Relaxed structures: Fm-3m VN(100) on Cm ScAl3N4(010) [wurtzite (11-20)]

14 cells of VN(100) on 2 of ScAl3N4(010), with [011] along [001]; the film is strained by −0.3% and −3.5% in the plane and +1.3% along its normal. The learned potential PET-MAD placed the film on the substrate, for up to three pairs of terminations. DFT then relaxed up to 6 Å on each side of the interface, with the rest of the substrate held and the rest of the film rigid, and the same atoms of each slab alone.

The interface (72 Al, 180 N, 24 Sc and 84 V atoms), relaxed in r2SCAN+rVV10:
360
Lattice="5.592 0 0 0.0007 20.2223 0 0 0 44.8" pbc="T T F"
Sc 2.716 4.989 7.197
Sc 2.717 15.1 7.197
N 4.553 9.406 7.278
N 4.553 19.517 7.278
N 4.642 4.471 7.481
N 4.642 14.582 7.481
Al 3.014 0.13 7.648
N 2.857 1.934 7.564
N 2.779 6.927 7.558
Al 3.014 10.241 7.648
N 2.858 12.045 7.564
N 2.779 17.038 7.558
Al 4.407 7.66 7.682
Al 4.408 17.771 7.682
Al 4.484 2.709 7.775
Al 4.484 12.82 7.775
N 1.727 4.414 8.892
Sc 0.026 10.06 8.873
N 1.728 14.525 8.892
Sc 0.026 20.172 8.873
Al 1.829 2.548 9.018
Al 5.574 5.096 8.971
N 0.002 7.06 9.026
Al 1.869 7.601 9.014
N 2.005 9.515 9.012
Al 1.83 12.659 9.018
Al 5.574 15.207 8.971
N 0.002 17.171 9.026
Al 1.869 17.712 9.014
N 2.005 19.626 9.012
N 0.006 2.033 9.069
N 0.006 12.145 9.069
Sc 2.772 5.04 10.55
Sc 2.773 15.152 10.55
Al 2.841 0.035 10.618
N 2.82 2.008 10.623
N 4.776 4.523 10.615
N 2.784 7.117 10.638
Al 4.636 7.603 10.643
N 4.581 9.48 10.55
Al 2.841 10.146 10.618
N 2.82 12.119 10.623
N 4.776 14.634 10.615
N 2.784 17.228 10.638
Al 4.636 17.714 10.643
N 4.581 19.592 10.55
Al 4.686 2.615 10.66
Al 4.686 12.726 10.66
Sc 0.001 -0.002 12.204
N 0.002 2.079 12.204
Al 1.863 2.544 12.204
N 1.758 4.414 12.204
Al 0.037 5.108 12.204
N 0.039 7.068 12.204
Al 1.907 7.681 12.204
N 1.998 9.583 12.204
Sc 0.002 10.11 12.204
N 0.003 12.19 12.204
Al 1.863 12.656 12.204
N 1.758 14.525 12.204
Al 0.037 15.219 12.204
N 0.04 17.179 12.204
Al 1.907 17.792 12.204
N 1.998 19.694 12.204
Al 2.833 0.052 13.805
N 2.835 2.012 13.805
Al 4.702 2.625 13.805
N 4.794 4.527 13.805
Sc 2.797 5.054 13.805
N 2.799 7.134 13.805
Al 4.659 7.6 13.805
N 4.554 9.47 13.805
Al 2.833 10.163 13.805
N 2.835 12.123 13.805
Al 4.703 12.736 13.805
N 4.794 14.639 13.805
Sc 2.798 15.165 13.805
N 2.799 17.245 13.805
Al 4.659 17.711 13.805
N 4.555 19.581 13.805
Sc 0.001 -0.002 15.405
N 0.002 2.079 15.405
Al 1.863 2.544 15.405
N 1.758 4.414 15.405
Al 0.037 5.108 15.405
N 0.039 7.068 15.405
Al 1.907 7.681 15.405
N 1.998 9.583 15.405
Sc 0.002 10.11 15.405
N 0.003 12.19 15.405
Al 1.863 12.656 15.405
N 1.758 14.525 15.405
Al 0.037 15.219 15.405
N 0.04 17.179 15.405
Al 1.907 17.792 15.405
N 1.998 19.694 15.405
Al 2.833 0.052 17.006
N 2.835 2.012 17.006
Al 4.702 2.625 17.006
N 4.794 4.527 17.006
Sc 2.797 5.054 17.006
N 2.799 7.134 17.006
Al 4.659 7.6 17.006
N 4.554 9.47 17.006
Al 2.833 10.163 17.006
N 2.835 12.123 17.006
Al 4.703 12.736 17.006
N 4.794 14.639 17.006
Sc 2.798 15.165 17.006
N 2.799 17.245 17.006
Al 4.659 17.711 17.006
N 4.555 19.581 17.006
Sc 0.001 -0.002 18.607
N 0.002 2.079 18.607
Al 1.863 2.544 18.607
N 1.758 4.414 18.607
Al 0.037 5.108 18.607
N 0.039 7.068 18.607
Al 1.907 7.681 18.607
N 1.998 9.583 18.607
Sc 0.002 10.11 18.607
N 0.003 12.19 18.607
Al 1.863 12.656 18.607
N 1.758 14.525 18.607
Al 0.037 15.219 18.607
N 0.04 17.179 18.607
Al 1.907 17.792 18.607
N 1.998 19.694 18.607
Al 2.83 0.032 20.247
N 2.822 2.013 20.232
Al 4.707 2.595 20.226
N 4.808 4.501 20.214
Sc 2.808 5.007 20.228
N 2.81 7.081 20.161
Al 4.644 7.604 20.158
N 4.547 9.473 20.183
Al 2.839 10.186 20.155
N 2.825 12.143 20.168
Al 4.684 12.751 20.183
N 4.787 14.653 20.222
Sc 2.784 15.169 20.249
N 2.793 17.247 20.22
Al 4.662 17.709 20.234
N 4.583 19.597 20.261
N 0.04 7.054 21.714
Al 1.881 7.674 21.694
N 1.96 9.546 21.669
N 5.577 12.187 21.749
Al 1.819 12.694 21.726
Al 1.85 2.549 21.834
Al 0.068 5.114 21.786
Sc 0.011 10.133 21.768
Al 1.902 17.734 21.843
N 5.577 2.07 21.852
N 1.803 4.434 21.898
N 1.778 14.56 21.901
Al 0.022 15.188 21.857
N 0.011 17.162 21.853
N 2.01 19.669 21.878
Sc 5.58 20.176 21.932
Al 4.625 7.641 23.229
Al 2.818 10.195 23.187
N 2.774 12.071 23.208
N 2.777 7.209 23.307
N 4.48 9.463 23.266
Al 4.668 2.697 23.442
N 4.846 4.636 23.438
Al 4.602 12.568 23.38
N 4.791 14.454 23.442
N 2.78 17.083 23.443
Al 2.839 0.021 23.526
N 2.812 2.054 23.47
Sc 2.856 5.163 23.498
Al 4.609 17.62 23.503
Sc 2.809 14.944 23.637
N 4.572 19.523 23.606
Al 1.587 12.036 24.727
N 0.064 7.372 24.803
Al 1.884 7.995 24.764
N 1.878 9.941 24.777
Al 1.686 17.706 24.839
Al 1.707 2.791 24.876
Al 0.172 5.48 24.885
N 5.331 11.785 24.901
Al 0.196 14.946 24.948
N 0.051 16.796 24.908
N 5.581 2.146 24.959
Sc 5.352 9.719 25.048
N 1.913 19.519 24.996
N 1.813 4.635 25.138
N 1.76 13.893 25.116
Sc 0.039 0.157 25.168
N 3.753 15.087 26.848
N 3.836 0.558 26.902
N 3.69 6.256 26.91
N 3.825 9.247 26.896
N 3.615 17.939 26.904
N 3.668 3.441 26.953
N 3.51 12.176 26.954
V 2.35 13.751 27.021
V 2.367 4.84 27.118
V 4.994 16.61 27.135
V 2.415 19.467 27.079
V 5.01 2.116 27.165
V 5.013 7.66 27.15
N 0.86 9.198 27.168
V 2.328 10.483 27.154
N 0.832 15.076 27.184
N 0.923 17.935 27.201
N 0.884 0.555 27.258
N 0.903 3.42 27.343
N 0.909 6.3 27.259
V 2.438 7.709 27.291
V 4.993 11.004 27.267
N 0.925 12.159 27.275
V 4.979 13.503 27.275
V 2.341 16.458 27.334
V 2.402 1.944 27.377
V 5.012 4.864 27.368
V 5.022 19.21 27.445
V 3.679 9.265 28.96
V 3.643 12.104 29.005
V 3.703 15.004 29.009
V 3.675 0.557 29.055
V 3.684 3.445 29.114
V 3.686 6.35 29.093
V 0.963 9.231 29.099
V 3.693 17.879 29.077
N 5.084 2.002 29.239
N 2.297 4.901 29.246
V 0.92 6.355 29.236
N 5.087 7.808 29.195
N 2.291 10.697 29.232
V 0.866 12.136 29.214
N 2.293 13.589 29.189
N 5.049 13.576 29.25
V 0.892 15.005 29.159
N 5.086 16.448 29.215
V 0.902 17.885 29.209
N 2.303 19.327 29.216
V 0.931 0.561 29.255
N 2.308 2.014 29.312
V 0.902 3.463 29.317
N 5.077 4.913 29.305
N 2.319 7.811 29.271
N 5.077 10.663 29.261
N 2.311 16.455 29.254
N 5.075 19.353 29.325
N 3.672 0.504 31.249
N 3.712 9.279 31.244
N 3.662 12.111 31.243
N 3.71 15.087 31.249
N 0.883 0.592 31.334
N 3.69 3.527 31.284
N 3.678 6.318 31.272
N 0.888 6.463 31.32
N 0.872 9.25 31.302
N 0.921 12.151 31.33
N 0.905 14.948 31.295
N 0.888 17.933 31.302
N 3.69 17.876 31.267
V 2.42 1.997 31.446
V 4.96 1.982 31.427
N 0.887 3.361 31.358
V 2.157 4.921 31.379
V 5.21 4.926 31.408
V 2.369 7.846 31.436
V 4.984 7.822 31.423
V 2.318 10.625 31.418
V 5.071 10.75 31.39
V 2.415 13.607 31.416
V 5.002 13.562 31.426
V 2.232 16.465 31.429
V 5.191 16.452 31.403
V 2.265 19.324 31.394
V 5.055 19.331 31.441
V 0.895 0.577 33.385
V 3.691 0.577 33.385
N 2.293 2.022 33.385
N 5.089 2.022 33.385
V 0.895 3.466 33.385
V 3.691 3.466 33.385
N 2.293 4.91 33.385
N 5.089 4.91 33.385
V 0.895 6.355 33.385
V 3.691 6.355 33.385
N 2.293 7.799 33.385
N 5.089 7.799 33.385
V 0.895 9.244 33.385
V 3.691 9.244 33.385
N 2.293 10.688 33.385
N 5.089 10.688 33.385
V 0.895 12.133 33.385
V 3.691 12.133 33.385
N 2.293 13.577 33.385
N 5.089 13.577 33.385
V 0.895 15.022 33.385
V 3.691 15.022 33.385
N 2.293 16.466 33.385
N 5.089 16.466 33.385
V 0.895 17.91 33.385
V 3.691 17.91 33.385
N 2.293 19.355 33.385
N 5.09 19.355 33.385
N 0.896 0.573 35.43
N 3.692 0.573 35.43
N 0.897 3.462 35.43
N 3.693 3.462 35.43
N 0.897 6.351 35.43
N 3.693 6.351 35.43
N 0.897 9.24 35.43
N 3.693 9.24 35.43
N 0.897 12.129 35.43
N 3.693 12.129 35.43
N 0.897 15.018 35.43
N 3.693 15.018 35.43
N 0.897 17.907 35.43
N 3.693 17.907 35.43
V 2.292 2.017 35.572
V 5.088 2.017 35.572
V 2.292 4.906 35.572
V 5.088 4.906 35.572
V 2.292 7.795 35.572
V 5.088 7.795 35.572
V 2.292 10.684 35.572
V 5.088 10.684 35.572
V 2.293 13.573 35.572
V 5.088 13.573 35.572
V 2.293 16.462 35.572
V 5.089 16.462 35.572
V 2.293 19.351 35.572
V 5.089 19.351 35.572
V 0.896 0.577 37.375
V 3.692 0.577 37.375
V 0.896 3.466 37.375
V 3.692 3.466 37.375
V 0.896 6.355 37.375
V 3.692 6.355 37.375
V 0.896 9.244 37.375
V 3.692 9.244 37.375
V 0.896 12.133 37.375
V 3.692 12.133 37.375
V 0.896 15.021 37.375
V 3.692 15.021 37.375
V 0.896 17.91 37.375
V 3.692 17.91 37.375
N 2.297 2.023 37.643
N 5.093 2.023 37.643
N 2.297 4.912 37.643
N 5.093 4.912 37.643
N 2.297 7.801 37.643
N 5.093 7.801 37.643
N 2.297 10.69 37.643
N 5.093 10.69 37.643
N 2.297 13.579 37.643
N 5.093 13.579 37.643
N 2.297 16.468 37.643
N 5.093 16.468 37.643
N 2.297 19.357 37.643
N 5.093 19.357 37.643

The strained slab of Fm-3m VN(100) alone (84 N and 84 V atoms), relaxed in r2SCAN+rVV10:
168
Lattice="5.592 0 0 0.0007 20.2223 0 0 0 24" pbc="T T F"
N 0.899 0.435 6.635
N 3.708 17.78 6.649
N 3.703 0.432 6.656
N 0.916 3.332 6.686
N 3.684 3.32 6.678
N 0.898 6.216 6.675
N 3.707 6.227 6.675
N 0.9 9.1 6.662
N 3.72 9.109 6.704
N 0.938 12.006 6.714
N 3.706 11.966 6.73
N 0.907 14.874 6.726
N 3.702 14.869 6.685
N 0.881 17.755 6.667
V 2.303 1.843 6.94
V 2.296 19.195 6.933
V 5.107 19.239 6.929
V 5.11 1.895 6.955
V 5.078 4.737 6.965
V 2.305 4.817 6.964
V 2.294 7.679 6.978
V 5.109 7.662 6.955
V 2.297 10.496 6.993
V 5.142 10.582 6.994
V 5.106 13.419 7.006
V 2.334 13.451 6.995
V 5.053 16.299 6.96
V 2.309 16.351 6.97
V 3.563 0.456 8.74
V 0.964 0.423 8.758
V 0.766 3.303 8.762
V 3.81 3.352 8.789
V 3.707 6.154 8.778
V 0.978 6.25 8.777
V 1 9.047 8.793
V 3.632 9.095 8.808
V 0.79 12.006 8.832
V 3.85 11.98 8.838
V 0.996 14.849 8.82
V 3.645 14.94 8.809
V 3.673 17.686 8.761
V 0.936 17.837 8.755
N 5.066 19.22 8.849
N 5.069 1.783 8.903
N 2.282 1.967 8.874
N 2.292 4.708 8.9
N 5.142 4.836 8.928
N 2.358 7.611 8.949
N 5.106 7.653 8.88
N 5.128 10.439 8.927
N 2.306 10.608 8.914
N 2.336 13.366 8.918
N 5.093 13.535 8.949
N 2.256 16.347 8.939
N 5.134 16.328 8.889
N 2.331 19.185 8.893
N 0.907 0.42 10.914
N 3.613 0.441 10.891
N 0.856 3.246 10.913
N 3.72 3.33 10.93
N 3.721 6.106 10.935
N 0.937 6.257 10.939
N 0.936 8.996 10.932
N 3.718 9.16 10.939
N 3.724 11.905 10.946
N 0.909 12.067 10.943
N 3.701 14.986 10.936
N 3.717 17.737 10.923
N 0.877 17.864 10.908
N 0.924 14.826 10.953
V 5.02 1.759 11.081
V 2.282 1.942 11.077
V 2.216 4.7 11.077
V 5.231 4.758 11.091
V 2.466 7.628 11.107
V 5.007 7.636 11.085
V 2.192 10.539 11.067
V 5.247 10.516 11.078
V 2.447 13.435 11.069
V 4.976 13.455 11.077
V 5.236 16.349 11.08
V 2.194 16.378 11.107
V 2.344 19.167 11.101
V 5.013 19.298 11.089
V 0.915 0.423 13.036
V 3.711 0.423 13.036
N 2.313 1.868 13.036
N 5.109 1.868 13.036
V 0.915 3.312 13.036
V 3.711 3.312 13.036
N 2.313 4.757 13.036
N 5.109 4.757 13.036
V 0.915 6.201 13.036
V 3.711 6.201 13.036
N 2.313 7.646 13.036
N 5.109 7.646 13.036
V 0.916 9.09 13.036
V 3.712 9.09 13.036
N 2.314 10.534 13.036
N 5.11 10.534 13.036
V 0.916 11.979 13.036
V 3.712 11.979 13.036
N 2.314 13.423 13.036
N 5.11 13.423 13.036
V 0.916 14.868 13.036
V 3.712 14.868 13.036
N 2.314 16.312 13.036
N 5.11 16.312 13.036
V 0.916 17.757 13.036
V 3.712 17.757 13.036
N 2.314 19.201 13.036
N 5.11 19.201 13.036
N 0.917 0.419 15.081
N 3.713 0.419 15.081
N 0.917 3.308 15.081
N 3.713 3.308 15.081
N 0.917 6.197 15.081
N 3.713 6.197 15.081
N 0.917 9.086 15.081
N 3.713 9.086 15.081
N 0.917 11.975 15.081
N 3.713 11.975 15.081
N 0.917 14.864 15.081
N 3.713 14.864 15.081
N 0.917 17.753 15.081
N 3.713 17.753 15.081
V 2.312 1.864 15.223
V 5.109 1.864 15.223
V 2.313 4.752 15.223
V 5.109 4.752 15.223
V 2.313 7.641 15.223
V 5.109 7.641 15.223
V 2.313 10.53 15.223
V 5.109 10.53 15.223
V 2.313 13.419 15.223
V 5.109 13.419 15.223
V 2.313 16.308 15.223
V 5.109 16.308 15.223
V 2.313 19.197 15.223
V 5.109 19.197 15.223
V 0.916 0.423 17.026
V 3.712 0.423 17.026
V 0.916 3.312 17.026
V 3.712 3.312 17.026
V 0.916 6.201 17.026
V 3.712 6.201 17.026
V 0.916 9.09 17.026
V 3.712 9.09 17.026
V 0.916 11.979 17.026
V 3.712 11.979 17.026
V 0.916 14.868 17.026
V 3.712 14.868 17.026
V 0.917 17.757 17.026
V 3.713 17.757 17.026
N 2.317 1.869 17.294
N 5.113 1.869 17.294
N 2.317 4.758 17.294
N 5.113 4.758 17.294
N 2.318 7.647 17.294
N 5.114 7.647 17.294
N 2.318 10.536 17.294
N 5.114 10.536 17.294
N 2.318 13.425 17.294
N 5.114 13.425 17.294
N 2.318 16.314 17.294
N 5.114 16.314 17.294
N 2.318 19.203 17.294
N 5.114 19.203 17.294
